Relaxed structures from a DFT study of these cases:
- a regular Si-Si bond with added F near the interface of SiO2 on Si(001) (model 3)
- a regular Si-Si bond near the interface of SiO2 on Si(001) (model 3)

They can include metastable forms and reference structures, such as a clean host or a free molecule. Learned potentials proposed many of the starting structures, and made any amorphous part.

A periodic cell (FH6O69Si133, charge -1), relaxed in r2SCAN:
209
Lattice="10.8886 0 0 0 10.8886 0 0.5359 0.1607 30.0152" pbc="T T T"
O 2.814 8.188 0.133
O 8.323 2.699 0.224
Si 4.398 4.107 0.634
Si 1.66 7.099 0.601
Si 3.933 9.311 0.614
Si 1.287 1.287 0.707
Si 9.142 9.097 0.736
Si 7.251 1.562 0.764
Si 9.435 3.77 0.817
Si 7.452 7.38 0.755
Si 2.818 5.41 1.847
Si 8.325 5.516 1.945
Si 5.578 8.209 1.933
Si 2.834 0.034 1.95
Si 5.677 2.768 2.048
Si 0.092 8.204 1.961
Si 8.305 10.846 2.084
Si 0.049 2.623 2.165
Si 4.218 1.386 3.316
Si 1.49 4.087 3.325
Si 4.224 6.763 3.259
Si 1.463 9.569 3.332
Si 6.988 4.168 3.383
Si 9.717 6.776 3.362
Si 6.845 9.568 3.395
Si 9.636 1.269 3.509
Si 2.851 8.154 4.63
Si 5.525 0.042 4.743
Si 2.851 2.732 4.697
Si 8.301 2.751 4.745
Si 0.157 5.427 4.742
Si 5.562 5.465 4.715
Si 8.282 8.157 4.666
Si 0.162 10.854 4.801
Si 1.485 1.391 6.109
Si 6.908 1.403 6.069
Si 4.212 4.093 6.076
Si 9.697 4.055 6.117
Si 1.519 6.815 6.066
Si 6.93 6.826 6.069
Si 4.18 9.516 6.052
Si 9.641 9.487 6.067
Si 8.309 5.453 7.411
Si 0.135 8.158 7.435
Si 5.552 8.176 7.431
Si 2.851 10.895 7.424
Si 8.277 10.889 7.357
Si 10.964 2.65 7.527
Si 5.577 2.752 7.455
Si 2.852 5.446 7.452
Si 4.203 1.38 8.784
Si 1.484 4.058 8.788
Si 6.942 4.137 8.805
Si 4.213 6.814 8.816
Si 9.673 6.788 8.792
Si 1.511 9.524 8.793
Si 6.911 9.552 8.771
Si 9.537 1.251 8.945
F 8.422 0.171 10.036
Si 5.552 0.054 10.15
Si 11.045 5.435 10.149
Si 8.3 8.159 10.114
Si 2.881 2.747 10.164
Si 8.284 2.828 10.209
Si 5.592 5.474 10.177
Si 2.858 8.185 10.175
Si 0.214 10.869 10.194
Si 1.556 1.368 11.531
Si 4.251 4.1 11.541
Si 1.51 6.782 11.518
Si 6.976 6.826 11.53
Si 9.656 9.495 11.504
Si 4.199 9.604 11.521
Si 6.878 1.438 11.56
Si 9.69 4.134 11.56
Si 10.964 8.076 12.845
Si 5.594 8.24 12.815
Si 8.223 10.855 12.822
Si 11.064 2.717 12.858
Si 2.912 5.462 12.891
Si 8.329 5.476 12.94
Si 5.552 2.783 13.005
Si 2.868 10.932 12.967
Si 9.606 1.323 14.081
Si 1.435 9.436 14.13
Si 1.569 4.062 14.232
Si 4.289 6.907 14.203
Si 6.97 4.169 14.35
Si 6.9 9.54 14.269
Si 4.206 1.42 14.408
Si 9.675 6.796 14.358
Si 10.896 10.758 15.39
Si 8.382 2.688 15.543
Si 2.821 8.184 15.528
Si 11.109 5.389 15.611
Si 5.768 5.77 15.654
Si 8.273 8.207 15.658
Si 5.591 10.912 15.695
Si 3.049 2.982 15.772
O 1.085 0.878 16.115
Si 10.115 3.645 16.801
Si 7.277 1.159 16.938
Si 4.223 4.641 16.872
Si 1.8 6.569 16.899
Si 4.008 9.639 16.901
Si 9.414 9.771 16.917
Si 0.829 2.008 17.245
O 2.337 2.62 17.27
Si 6.917 7.139 17.258
O 3.024 5.621 17.448
O 8.363 10.923 17.461
H 3.104 10.56 17.648
O 6.758 1.998 18.247
O 5.019 4.017 18.154
H 9.731 4.015 18.178
O 1.083 7.216 18.217
O 10.001 9.011 18.257
Si 5.386 8.539 18.384
O 11.209 1.205 18.561
Si 6.314 3.412 18.891
O 7.561 4.459 18.924
O 9.562 6.444 18.96
Si 10.622 7.682 18.958
Si 7.983 6.031 19.126
O 6.003 9.813 19.255
O 4.774 7.519 19.536
Si 10.916 1.222 20.14
O 5.843 3.132 20.4
O 9.325 1.156 20.499
O 11.044 8.112 20.465
O 0.655 2.59 20.7
O 7.715 6.329 20.722
Si 5.655 10.396 20.729
O 4.672 0.787 20.763
O 0.698 10.764 20.764
O 3.251 2.946 21.022
Si 4.562 7.666 21.137
Si 4.72 2.337 21.235
O 1.59 4.954 21.403
Si 10.935 9.423 21.404
O 7.036 10.881 21.394
O 3.036 7.259 21.486
O 4.915 9.2 21.55
Si 8.597 0.238 21.63
Si 1.779 3.335 21.576
O 9.354 9.696 21.662
O 5.513 6.679 21.988
Si 7.01 6.108 22.167
Si 2.333 6.064 22.316
O 6.987 4.549 22.634
O 5.211 2.513 22.774
O 0.792 9.156 22.805
O 8.761 0.964 23.057
O 1.525 2.826 23.086
O 3.481 5.237 23.108
O 1.35 6.679 23.435
O 7.715 6.957 23.357
Si 6.208 3.493 23.598
H 1.985 3.243 23.823
Si 0.671 8.043 23.966
O 10.025 7.719 24.263
O 7.215 2.558 24.448
Si 8.097 1.201 24.502
Si 3.924 5.114 24.646
O 5.344 4.357 24.663
Si 8.581 7.203 24.7
O 7.188 10.793 24.907
O 2.749 4.202 25.304
O 4.045 6.57 25.323
O 1.36 8.586 25.304
O 9.321 1.422 25.533
O 8.711 5.798 25.513
O 7.958 8.357 25.663
O 5.441 8.82 25.713
H 2.829 10.577 25.839
Si 6.887 9.549 25.913
O 0.759 2.685 26.155
Si 4.548 7.652 26.42
Si 2.149 9.425 26.439
Si 10.16 2.227 26.648
Si 2.039 3.562 26.609
O 9.356 3.601 26.981
Si 8.971 5.18 26.99
O 3.258 8.394 27.061
O 3.126 2.608 27.322
O 5.298 4.142 27.412
O 6.935 10.177 27.41
O 5.41 6.822 27.521
O 1.639 4.782 27.578
O 1.105 9.962 27.553
O 5.377 1.435 27.727
O 10.192 6.024 27.672
O 7.608 5.351 27.832
O 10.36 1.186 27.877
Si 4.574 2.809 28.01
Si 6.024 5.434 28.1
Si 6.154 0.219 28.485
Si 0.581 5.523 28.549
Si 11.025 10.76 28.577
O 9.916 9.731 29.165
O 1.376 6.722 29.28
H 7.699 7.313 29.334
O 5.097 10.172 29.277
O 7.214 0.917 29.473
O 4.414 3.106 29.592
O 10.905 4.433 29.587
H 2.334 2.374 29.708
O 5.758 5.35 29.7
O 0.95 0.33 29.889

A periodic cell (FH6O69Si133, net moment 1 μB), relaxed in r2SCAN:
209
Lattice="10.8886 0 0 0 10.8886 0 0.5359 0.1607 30.0152" pbc="T T T"
O 2.813 8.189 0.134
O 8.326 2.696 0.225
Si 4.397 4.107 0.617
Si 1.657 7.098 0.586
Si 3.935 9.311 0.601
Si 1.283 1.282 0.69
Si 7.45 7.375 0.741
Si 9.139 9.095 0.72
Si 7.251 1.559 0.751
Si 9.439 3.77 0.806
Si 2.82 5.41 1.842
Si 2.832 0.035 1.942
Si 8.322 5.515 1.939
Si 5.579 8.206 1.926
Si 5.675 2.768 2.04
Si 0.089 8.205 1.954
Si 8.306 10.843 2.079
Si 0.055 2.622 2.158
Si 4.222 6.764 3.247
Si 4.217 1.386 3.304
Si 1.49 4.088 3.315
Si 1.462 9.569 3.317
Si 6.985 4.167 3.371
Si 9.716 6.775 3.351
Si 6.844 9.566 3.385
Si 9.636 1.27 3.495
Si 2.85 8.154 4.628
Si 5.523 0.042 4.737
Si 2.851 2.731 4.695
Si 8.3 2.753 4.742
Si 0.157 5.426 4.739
Si 5.561 5.467 4.712
Si 8.282 8.154 4.664
Si 0.162 10.852 4.797
Si 4.18 9.517 6.043
Si 1.483 1.391 6.1
Si 6.907 1.403 6.057
Si 4.212 4.093 6.067
Si 9.699 4.054 6.109
Si 1.518 6.814 6.058
Si 6.929 6.825 6.062
Si 9.643 9.485 6.056
Si 8.31 5.453 7.416
Si 0.136 8.158 7.438
Si 5.55 8.175 7.434
Si 2.851 10.895 7.429
Si 8.276 10.888 7.353
Si 10.961 2.647 7.535
Si 5.577 2.753 7.456
Si 2.851 5.445 7.454
Si 4.204 1.382 8.78
Si 1.484 4.057 8.785
Si 6.941 4.136 8.801
Si 4.212 6.812 8.812
Si 9.674 6.789 8.79
Si 1.51 9.523 8.79
Si 6.912 9.552 8.764
Si 9.531 1.246 8.942
F 8.426 0.18 10.016
Si 8.3 8.162 10.122
Si 5.555 0.056 10.158
Si 2.883 2.748 10.174
Si 8.281 2.83 10.222
Si 11.047 5.437 10.158
Si 5.593 5.475 10.187
Si 2.858 8.185 10.186
Si 0.216 10.867 10.205
Si 1.557 1.368 11.534
Si 4.252 4.1 11.547
Si 1.512 6.781 11.524
Si 6.977 6.828 11.534
Si 9.66 9.492 11.512
Si 4.2 9.605 11.523
Si 6.874 1.444 11.567
Si 9.691 4.136 11.564
Si 5.594 8.24 12.828
Si 8.222 10.855 12.828
Si 11.065 2.717 12.871
Si 2.913 5.461 12.904
Si 10.965 8.075 12.858
Si 5.553 2.786 13.02
Si 8.33 5.478 12.953
Si 2.869 10.933 12.978
Si 9.603 1.324 14.085
Si 1.44 9.435 14.137
Si 1.569 4.062 14.242
Si 4.29 6.905 14.212
Si 6.902 9.542 14.277
Si 4.206 1.421 14.416
Si 6.972 4.171 14.361
Si 9.676 6.797 14.37
Si 10.896 10.759 15.398
Si 2.823 8.185 15.539
Si 8.386 2.688 15.554
Si 11.111 5.388 15.623
Si 5.771 5.773 15.667
Si 8.274 8.209 15.669
Si 5.592 10.912 15.704
Si 3.051 2.982 15.785
O 1.083 0.892 16.103
Si 10.117 3.646 16.815
Si 7.277 1.16 16.949
Si 4.226 4.642 16.885
Si 1.8 6.571 16.913
Si 4.008 9.641 16.909
Si 9.418 9.772 16.93
Si 0.829 2.005 17.254
O 2.338 2.618 17.277
Si 6.919 7.142 17.269
O 3.025 5.622 17.453
O 8.364 10.924 17.463
H 3.097 10.565 17.642
O 5.022 4.017 18.162
H 9.729 4.018 18.189
O 1.084 7.221 18.224
O 6.758 2.001 18.251
O 10.005 9.01 18.264
Si 5.386 8.543 18.395
O 11.206 1.187 18.556
Si 6.317 3.413 18.903
O 7.564 4.461 18.922
O 9.564 6.445 18.96
Si 10.624 7.683 18.972
Si 7.987 6.029 19.136
O 6.002 9.819 19.255
O 4.772 7.519 19.536
Si 10.92 1.218 20.141
O 5.848 3.133 20.409
O 9.329 1.155 20.497
O 11.044 8.113 20.475
O 0.663 2.591 20.678
O 7.716 6.329 20.726
Si 5.657 10.398 20.735
O 4.674 0.79 20.767
O 0.704 10.763 20.767
O 3.255 2.95 21.02
Si 4.56 7.667 21.14
Si 4.721 2.339 21.243
O 1.589 4.956 21.396
Si 10.94 9.426 21.415
O 7.041 10.88 21.393
O 3.034 7.261 21.484
O 4.918 9.199 21.549
Si 8.601 0.241 21.633
Si 1.779 3.337 21.567
O 9.36 9.701 21.672
O 5.511 6.676 21.985
Si 7.008 6.107 22.172
Si 2.332 6.063 22.312
O 6.988 4.548 22.637
O 5.211 2.513 22.781
O 0.799 9.157 22.814
O 8.76 0.975 23.057
O 1.515 2.824 23.074
O 3.481 5.237 23.102
O 1.351 6.675 23.435
O 7.71 6.96 23.359
Si 6.209 3.495 23.603
H 1.978 3.234 23.812
Si 0.671 8.038 23.968
O 10.025 7.715 24.259
Si 8.094 1.204 24.501
O 7.213 2.562 24.457
Si 3.922 5.115 24.64
O 5.344 4.362 24.665
Si 8.581 7.203 24.698
O 7.188 10.793 24.902
O 2.748 4.2 25.298
O 4.037 6.57 25.322
O 1.353 8.575 25.314
O 9.316 1.417 25.538
O 8.708 5.797 25.51
O 7.961 8.355 25.664
O 5.442 8.819 25.706
H 2.821 10.576 25.828
Si 6.888 9.546 25.904
O 0.757 2.683 26.149
Si 4.548 7.654 26.413
Si 2.149 9.422 26.435
Si 10.159 2.227 26.644
Si 2.037 3.559 26.598
O 9.358 3.601 26.986
Si 8.968 5.179 26.984
O 3.263 8.399 27.063
O 3.121 2.606 27.319
O 5.295 4.142 27.411
O 6.935 10.174 27.405
O 5.409 6.824 27.518
O 1.639 4.778 27.573
O 1.113 9.963 27.559
O 5.377 1.437 27.726
O 10.186 6.025 27.674
O 7.608 5.349 27.835
O 10.363 1.19 27.881
Si 4.57 2.809 28
Si 6.023 5.436 28.09
Si 6.155 0.219 28.471
Si 0.581 5.523 28.536
Si 11.024 10.76 28.569
O 9.911 9.729 29.157
O 1.376 6.722 29.273
H 7.695 7.307 29.323
O 5.099 10.175 29.274
O 7.214 0.913 29.468
O 4.407 3.103 29.588
O 10.912 4.439 29.589
H 2.328 2.363 29.686
O 5.756 5.352 29.695
O 0.934 0.32 29.899

A periodic cell (FH6O69Si133, charge -1), relaxed in r2SCAN:
209
Lattice="10.8886 0 0 0 10.8886 0 0.5359 0.1607 30.0152" pbc="T T T"
O 2.801 8.205 0.129
O 8.314 2.717 0.223
Si 4.381 4.115 0.623
Si 1.646 7.114 0.592
Si 3.922 9.328 0.613
Si 1.278 1.301 0.701
Si 7.429 7.403 0.733
Si 9.113 9.115 0.715
Si 7.239 1.579 0.758
Si 9.424 3.789 0.82
Si 2.804 5.418 1.836
Si 2.825 0.055 1.948
Si 8.309 5.549 1.932
Si 0.06 8.221 1.933
Si 5.563 8.223 1.928
Si 5.665 2.788 2.038
Si 8.288 10.859 2.081
Si 10.924 2.628 2.164
Si 4.202 6.777 3.241
Si 4.223 1.4 3.313
Si 1.479 4.095 3.319
Si 1.412 9.591 3.292
Si 6.971 4.207 3.353
Si 9.703 6.803 3.361
Si 6.826 9.582 3.395
Si 9.608 1.289 3.509
Si 2.791 8.171 4.564
Si 2.854 2.751 4.693
Si 8.256 2.783 4.713
Si 0.149 5.441 4.733
Si 5.552 5.493 4.7
Si 8.273 8.18 4.679
Si 5.514 0.053 4.752
Si 0.131 10.859 4.796
Si 4.109 9.519 5.986
Si 1.489 1.379 6.086
Si 6.902 1.415 6.083
Si 4.218 4.12 6.072
Si 9.661 4.082 6.086
Si 1.517 6.825 6.053
Si 6.925 6.833 6.076
Si 9.643 9.493 6.104
Si 5.495 8.202 7.333
Si 8.324 0.062 7.376
Si 5.553 2.753 7.446
Si 8.288 5.446 7.43
Si 2.876 5.482 7.443
Si 0.143 8.151 7.438
Si 2.848 10.899 7.424
Si 11.018 2.725 7.455
Si 6.223 10.287 8.085
Si 4.158 1.421 8.785
Si 9.658 1.35 8.823
Si 1.503 4.097 8.79
Si 6.941 4.089 8.808
Si 9.725 6.731 8.796
Si 4.257 6.841 8.813
Si 1.491 9.533 8.792
F 7.351 8.724 9.541
Si 5.481 0.121 10.173
Si 8.292 2.719 10.188
Si 2.84 2.767 10.176
Si 11.054 5.397 10.178
Si 5.619 5.452 10.182
Si 2.862 8.188 10.17
Si 11.032 10.869 10.175
Si 8.484 7.906 10.366
Si 1.537 1.337 11.526
Si 6.888 1.38 11.55
Si 4.259 4.085 11.544
Si 1.537 6.76 11.521
Si 4.228 9.569 11.527
Si 9.698 4.045 11.56
Si 9.702 9.484 11.556
Si 6.997 6.672 11.667
Si 5.619 8.194 12.828
Si 8.227 10.817 12.814
Si 11.08 2.672 12.881
Si 2.936 5.44 12.909
Si 11.018 8.055 12.875
Si 5.587 2.759 12.992
Si 8.364 5.342 13.017
Si 2.877 10.892 12.953
Si 9.605 1.285 14.087
Si 1.582 4.039 14.239
Si 4.303 6.882 14.225
Si 1.466 9.417 14.167
Si 6.912 9.503 14.273
Si 4.224 1.392 14.381
Si 6.973 4.097 14.416
Si 9.695 6.759 14.36
Si 10.896 10.726 15.404
Si 8.399 2.628 15.584
Si 11.133 5.369 15.624
Si 2.844 8.158 15.56
Si 5.783 5.743 15.676
Si 8.291 8.172 15.658
Si 5.606 10.892 15.688
Si 3.071 2.956 15.763
O 1.082 0.865 16.105
Si 10.134 3.624 16.812
Si 4.237 4.609 16.884
Si 1.819 6.54 16.927
Si 4.03 9.627 16.909
Si 9.425 9.731 16.933
Si 7.29 1.111 16.97
Si 0.849 1.987 17.247
O 2.366 2.58 17.262
Si 6.933 7.118 17.27
O 3.037 5.581 17.469
O 8.356 10.857 17.491
H 3.13 10.554 17.653
O 5.033 3.968 18.156
H 9.747 3.992 18.188
O 1.102 7.177 18.249
O 6.773 1.956 18.275
O 10.021 8.968 18.263
Si 5.405 8.53 18.393
O 0.337 1.181 18.559
Si 6.329 3.378 18.904
O 7.572 4.431 18.925
O 9.576 6.409 18.976
Si 10.636 7.646 18.98
Si 7.994 6.002 19.135
O 6.016 9.803 19.265
O 4.781 7.51 19.536
Si 10.928 1.204 20.14
O 5.856 3.116 20.414
O 9.335 1.143 20.496
O 11.045 8.09 20.485
O 0.668 2.574 20.694
O 7.715 6.309 20.725
Si 5.663 10.386 20.738
O 4.677 0.776 20.771
O 0.706 10.744 20.763
O 3.26 2.939 21.018
Si 4.564 7.656 21.138
Si 4.725 2.326 21.245
O 1.593 4.944 21.398
Si 10.94 9.41 21.414
O 7.043 10.875 21.401
O 3.036 7.252 21.48
Si 8.605 0.233 21.634
Si 1.786 3.326 21.573
O 4.92 9.188 21.553
O 9.36 9.69 21.67
O 5.512 6.665 21.985
Si 7.009 6.097 22.172
Si 2.333 6.056 22.312
O 6.987 4.539 22.638
O 5.208 2.505 22.784
O 0.798 9.15 22.815
O 8.767 0.97 23.056
O 1.532 2.816 23.082
O 3.482 5.231 23.101
O 1.349 6.669 23.43
O 7.709 6.955 23.356
Si 6.206 3.489 23.605
H 1.981 3.239 23.822
Si 0.668 8.031 23.97
O 10.021 7.708 24.252
Si 8.1 1.201 24.502
O 7.216 2.556 24.452
Si 3.922 5.117 24.643
O 5.341 4.358 24.663
Si 8.576 7.201 24.7
O 7.193 10.791 24.899
O 2.743 4.212 25.299
O 4.042 6.578 25.308
O 1.349 8.565 25.315
O 9.323 1.42 25.532
O 8.701 5.796 25.51
O 7.959 8.359 25.66
O 5.442 8.824 25.7
H 2.811 10.57 25.814
Si 6.886 9.551 25.911
O 0.755 2.696 26.138
Si 4.549 7.658 26.409
Si 2.142 9.422 26.435
Si 10.161 2.234 26.643
Si 2.033 3.568 26.603
O 9.352 3.603 26.976
Si 8.965 5.181 26.989
O 3.262 8.401 27.054
O 3.12 2.61 27.309
O 5.29 4.147 27.401
O 6.928 10.182 27.405
O 5.412 6.825 27.504
O 1.105 9.967 27.549
O 1.631 4.783 27.576
O 5.371 1.44 27.714
O 10.186 6.028 27.665
O 7.603 5.349 27.832
O 10.371 1.2 27.874
Si 4.567 2.813 28
Si 6.017 5.436 28.093
Si 6.148 0.229 28.479
Si 0.575 5.531 28.546
Si 11.025 10.77 28.573
O 9.901 9.751 29.147
O 1.373 6.735 29.265
H 7.668 7.332 29.314
O 5.09 10.186 29.275
O 7.209 0.935 29.461
O 4.404 3.11 29.581
O 10.898 4.449 29.59
H 2.313 2.39 29.696
O 5.74 5.359 29.689
O 0.95 0.332 29.886

A periodic cell (FH6O69Si133, charge -1), relaxed in r2SCAN:
209
Lattice="10.8886 0 0 0 10.8886 0 0.5359 0.1607 30.0152" pbc="T T T"
O 2.814 8.201 0.122
O 8.325 2.714 0.218
Si 4.394 4.112 0.627
Si 1.661 7.114 0.596
Si 3.933 9.319 0.615
Si 1.296 1.299 0.708
Si 7.454 7.392 0.75
Si 9.135 9.107 0.72
Si 7.254 1.576 0.759
Si 9.436 3.78 0.826
Si 2.817 5.417 1.835
Si 8.332 5.535 1.945
Si 0.079 8.216 1.945
Si 5.576 8.214 1.924
Si 2.84 0.044 1.951
Si 5.68 2.782 2.04
Si 8.302 10.85 2.074
Si 0.048 2.622 2.165
Si 4.222 6.772 3.239
Si 4.232 1.398 3.311
Si 1.493 4.09 3.315
Si 1.445 9.576 3.308
Si 6.994 4.184 3.366
Si 9.721 6.797 3.367
Si 6.845 9.569 3.392
Si 9.626 1.271 3.501
Si 2.826 8.152 4.572
Si 5.53 0.052 4.744
Si 2.863 2.745 4.678
Si 8.299 2.77 4.71
Si 0.163 5.438 4.736
Si 5.562 5.481 4.701
Si 8.285 8.173 4.665
Si 0.14 10.848 4.797
Si 4.097 9.547 5.988
Si 1.489 1.391 6.074
Si 6.903 1.453 6.062
Si 4.21 4.115 6.06
Si 9.666 4.085 6.095
Si 1.528 6.834 6.054
Si 6.927 6.848 6.065
Si 9.621 9.498 6.097
Si 5.457 8.187 7.313
Si 8.313 0.085 7.371
Si 5.556 2.77 7.443
Si 2.878 5.474 7.434
Si 8.29 5.451 7.417
Si 0.132 8.148 7.419
Si 2.821 10.902 7.422
Si 0.133 2.723 7.455
Si 6.611 9.846 8.479
Si 4.146 1.432 8.765
Si 9.651 1.369 8.83
Si 1.529 4.075 8.792
Si 6.95 4.099 8.811
Si 9.738 6.723 8.76
Si 4.23 6.84 8.815
Si 1.476 9.522 8.79
F 7.411 8.73 9.566
Si 5.465 0.133 10.149
Si 2.858 2.748 10.197
Si 8.295 2.738 10.193
Si 11.058 5.394 10.163
Si 5.61 5.467 10.185
Si 2.845 8.185 10.168
Si 11.017 10.872 10.178
Si 8.635 7.794 10.486
Si 1.517 1.343 11.533
Si 6.878 1.407 11.544
Si 1.511 6.775 11.523
Si 4.197 9.579 11.519
Si 4.253 4.099 11.553
Si 9.683 4.08 11.561
Si 9.695 9.517 11.589
Si 6.965 6.703 11.677
Si 5.586 8.212 12.829
Si 8.205 10.845 12.82
Si 11.056 2.691 12.875
Si 2.915 5.458 12.906
Si 11.002 8.07 12.89
Si 5.573 2.763 12.997
Si 8.341 5.368 13.017
Si 2.865 10.904 12.958
Si 9.589 1.306 14.092
Si 1.563 4.053 14.238
Si 4.282 6.897 14.231
Si 1.463 9.42 14.182
Si 6.889 9.519 14.276
Si 4.208 1.403 14.388
Si 6.966 4.104 14.424
Si 9.67 6.779 14.367
Si 10.88 10.739 15.401
Si 8.39 2.641 15.595
Si 11.114 5.385 15.622
Si 2.837 8.166 15.577
Si 5.767 5.757 15.672
Si 8.27 8.188 15.662
Si 5.591 10.906 15.697
Si 3.054 2.97 15.761
O 1.058 0.886 16.102
Si 10.122 3.644 16.82
Si 4.22 4.623 16.88
Si 1.803 6.548 16.93
Si 4.018 9.639 16.922
Si 9.409 9.746 16.932
Si 7.277 1.124 16.974
Si 0.833 2.004 17.249
O 2.353 2.592 17.259
Si 6.913 7.13 17.268
O 3.016 5.584 17.476
O 8.344 10.872 17.501
H 3.111 10.565 17.659
O 5.02 3.981 18.15
H 9.739 4.013 18.197
O 6.758 1.967 18.28
O 1.087 7.18 18.254
O 10.011 8.979 18.259
Si 5.393 8.539 18.404
O 11.217 1.193 18.562
Si 6.312 3.391 18.903
O 7.555 4.443 18.926
O 9.558 6.423 18.974
Si 10.622 7.657 18.979
Si 7.978 6.014 19.134
O 6.015 9.806 19.278
O 4.774 7.517 19.549
Si 10.921 1.212 20.142
O 5.836 3.132 20.413
O 9.329 1.147 20.5
O 11.033 8.099 20.484
O 0.658 2.581 20.7
O 7.704 6.318 20.726
Si 5.662 10.391 20.75
O 4.676 0.781 20.778
O 0.701 10.752 20.764
O 3.249 2.934 21.039
Si 4.561 7.662 21.151
Si 4.719 2.331 21.252
O 1.59 4.949 21.402
Si 10.937 9.417 21.416
O 7.04 10.88 21.414
O 3.034 7.257 21.492
Si 8.603 0.24 21.642
Si 1.775 3.33 21.583
O 4.918 9.194 21.566
O 9.359 9.698 21.682
O 5.509 6.671 21.998
Si 7.007 6.101 22.176
Si 2.331 6.058 22.319
O 6.99 4.542 22.64
O 5.214 2.506 22.788
O 0.804 9.153 22.812
O 8.769 0.98 23.062
O 1.51 2.829 23.093
O 3.478 5.231 23.108
O 1.346 6.671 23.437
O 7.713 6.955 23.36
Si 6.211 3.491 23.609
H 1.967 3.245 23.832
Si 0.672 8.038 23.97
O 10.023 7.723 24.253
Si 8.103 1.204 24.51
O 7.218 2.559 24.461
Si 3.925 5.117 24.647
O 5.346 4.362 24.666
Si 8.583 7.204 24.702
O 7.198 10.792 24.905
O 2.751 4.208 25.308
O 4.045 6.577 25.314
O 1.357 8.574 25.312
O 9.326 1.421 25.542
O 8.719 5.8 25.512
O 7.963 8.357 25.665
O 5.448 8.823 25.706
H 2.831 10.57 25.811
Si 6.892 9.55 25.915
O 0.763 2.692 26.147
Si 4.554 7.657 26.414
Si 2.154 9.426 26.433
Si 2.041 3.565 26.611
Si 10.168 2.233 26.65
O 9.361 3.605 26.981
Si 8.975 5.183 26.991
O 3.266 8.401 27.057
O 3.127 2.608 27.32
O 5.297 4.144 27.407
O 6.938 10.18 27.41
O 5.415 6.823 27.512
O 1.119 9.978 27.546
O 1.639 4.781 27.583
O 5.38 1.437 27.718
O 10.194 6.027 27.675
O 7.609 5.351 27.827
O 10.377 1.201 27.883
Si 4.577 2.81 28.005
Si 6.026 5.435 28.096
Si 6.158 0.226 28.483
Si 0.584 5.529 28.554
Si 11.041 10.771 28.576
O 9.927 9.743 29.153
O 1.384 6.732 29.272
H 7.696 7.306 29.333
O 5.103 10.183 29.282
O 7.219 0.933 29.464
O 4.419 3.104 29.588
O 10.912 4.447 29.6
H 2.332 2.395 29.712
O 5.757 5.353 29.694
O 0.972 0.333 29.887
